Relaxed structures: MnFeB2

One point defect at a time was put into MnFeB2: Fe-on-Mn antisite; Mn-on-Fe antisite. The perfect cell has 24 atoms. Its lattice was held, and the atoms relaxed.

MnFeB2 (Amm2), spin-polarized, relaxed in r2SCAN:
{"group": "Amm2", "cell": {"a": 2.928, "b": 2.962, "c": 7.658}, "sites": [["B", "2a", 0, 0, 0.709], ["B", "2b", 0.5, 0, 0.577], ["Fe", "2b", 0.5, 0, 0.2896], ["Mn", "2a", 0, 0, 0.9945]]}

MnFeB2 (Amm2), spin-polarized, relaxed in PBEsol:
{"group": "Amm2", "cell": {"a": 2.932, "b": 2.896, "c": 7.462}, "sites": [["B", "2a", 0, 0, 0.2883], ["B", "2b", 0.5, 0, 0.4278], ["Fe", "2b", 0.5, 0, 0.7148], ["Mn", "2a", 0, 0, 0.999]]}

MnFeB2 (Amm2), spin-polarized, relaxed in r2SCAN+rVV10:
{"group": "Amm2", "cell": {"a": 2.923, "b": 2.954, "c": 7.64}, "sites": [["B", "2a", 0, 0, 0.7092], ["B", "2b", 0.5, 0, 0.5766], ["Fe", "2b", 0.5, 0, 0.2897], ["Mn", "2a", 0, 0, 0.9946]]}

A neutral Fe-on-Mn antisite in MnFeB2 (Amm2), 24-atom cell, spin-polarized, relaxed in r2SCAN:
{"group": "Imm2", "cell": {"a": 5.856, "b": 8.886, "c": 7.658}, "sites": [["B", "2a", 0, 0, 0.2913], ["B", "2b", 0, 0.5, 0.791], ["B", "4c", 0.2496, 0, 0.4234], ["B", "4d", 0, 0.1657, 0.791], ["B", "4d", 0, 0.3337, 0.2911], ["B", "8e", 0.2497, 0.1665, 0.9231], ["Fe", "2a", 0, 0, 0.0037], ["Fe", "4c", 0.2499, 0, 0.7109], ["Fe", "8e", 0.25, 0.1664, 0.2104], ["Mn", "2b", 0, 0.5, 0.5053], ["Mn", "4d", 0, 0.1671, 0.5052], ["Mn", "4d", 0, 0.3327, 0.0053]]}

A neutral Fe-on-Mn antisite in MnFeB2 (Amm2), 24-atom cell, spin-polarized, relaxed in PBEsol:
{"group": "Imm2", "cell": {"a": 5.863, "b": 8.688, "c": 7.462}, "sites": [["B", "2a", 0, 0, 0.2841], ["B", "2b", 0, 0.5, 0.7885], ["B", "4c", 0.2495, 0, 0.4256], ["B", "4d", 0, 0.1645, 0.7884], ["B", "4d", 0, 0.3326, 0.2894], ["B", "8e", 0.25, 0.3341, 0.429], ["Fe", "2a", 0, 0, 0.9984], ["Fe", "4c", 0.2473, 0.5, 0.2139], ["Fe", "8e", 0.2472, 0.331, 0.7157], ["Mn", "2b", 0, 0.5, 0.5001], ["Mn", "4d", 0, 0.1654, 0.4979], ["Mn", "4d", 0, 0.3323, 0.9996]]}

A neutral Mn-on-Fe antisite in MnFeB2 (Amm2), 24-atom cell, spin-polarized, relaxed in r2SCAN:
{"group": "Imm2", "cell": {"a": 5.856, "b": 8.886, "c": 7.658}, "sites": [["B", "2a", 0, 0, 0.6759], ["B", "2b", 0, 0.5, 0.1731], ["B", "4c", 0.2496, 0, 0.5413], ["B", "4d", 0, 0.1669, 0.1726], ["B", "4d", 0, 0.3327, 0.6729], ["B", "8e", 0.2498, 0.1663, 0.0403], ["Fe", "2b", 0, 0.5, 0.4602], ["Fe", "4d", 0, 0.1661, 0.4605], ["Fe", "4d", 0, 0.3342, 0.9603], ["Mn", "2a", 0, 0, 0.9616], ["Mn", "4c", 0.25, 0.5, 0.7562], ["Mn", "8e", 0.2494, 0.3326, 0.2549]]}

A neutral Mn-on-Fe antisite in MnFeB2 (Amm2), 24-atom cell, spin-polarized, relaxed in PBEsol:
{"group": "Imm2", "cell": {"a": 5.863, "b": 8.688, "c": 7.462}, "sites": [["B", "2a", 0, 0, 0.6775], ["B", "2b", 0, 0.5, 0.1776], ["B", "4c", 0.2499, 0, 0.5378], ["B", "4d", 0, 0.1671, 0.1779], ["B", "4d", 0, 0.3335, 0.6776], ["B", "8e", 0.2497, 0.3333, 0.5385], ["Fe", "2a", 0, 0, 0.965], ["Fe", "4d", 0, 0.1663, 0.4647], ["Fe", "4d", 0, 0.3333, 0.9644], ["Mn", "2b", 0, 0.5, 0.4658], ["Mn", "4c", 0.2487, 0, 0.249], ["Mn", "8e", 0.2499, 0.1659, 0.7491]]}

A neutral Mn-on-Fe antisite in MnFeB2 (Amm2), 24-atom cell, spin-polarized, relaxed in r2SCAN+rVV10:
{"group": "Imm2", "cell": {"a": 5.847, "b": 8.862, "c": 7.64}, "sites": [["B", "2a", 0, 0, 0.8238], ["B", "2b", 0, 0.5, 0.3265], ["B", "4c", 0.2496, 0, 0.9589], ["B", "4d", 0, 0.1669, 0.327], ["B", "4d", 0, 0.3328, 0.8267], ["B", "8e", 0.2498, 0.1664, 0.4599], ["Fe", "2b", 0, 0.5, 0.0399], ["Fe", "4d", 0, 0.1661, 0.0396], ["Fe", "4d", 0, 0.3343, 0.5397], ["Mn", "2a", 0, 0, 0.5384], ["Mn", "4c", 0.2499, 0.5, 0.7439], ["Mn", "8e", 0.2495, 0.3326, 0.2452]]}
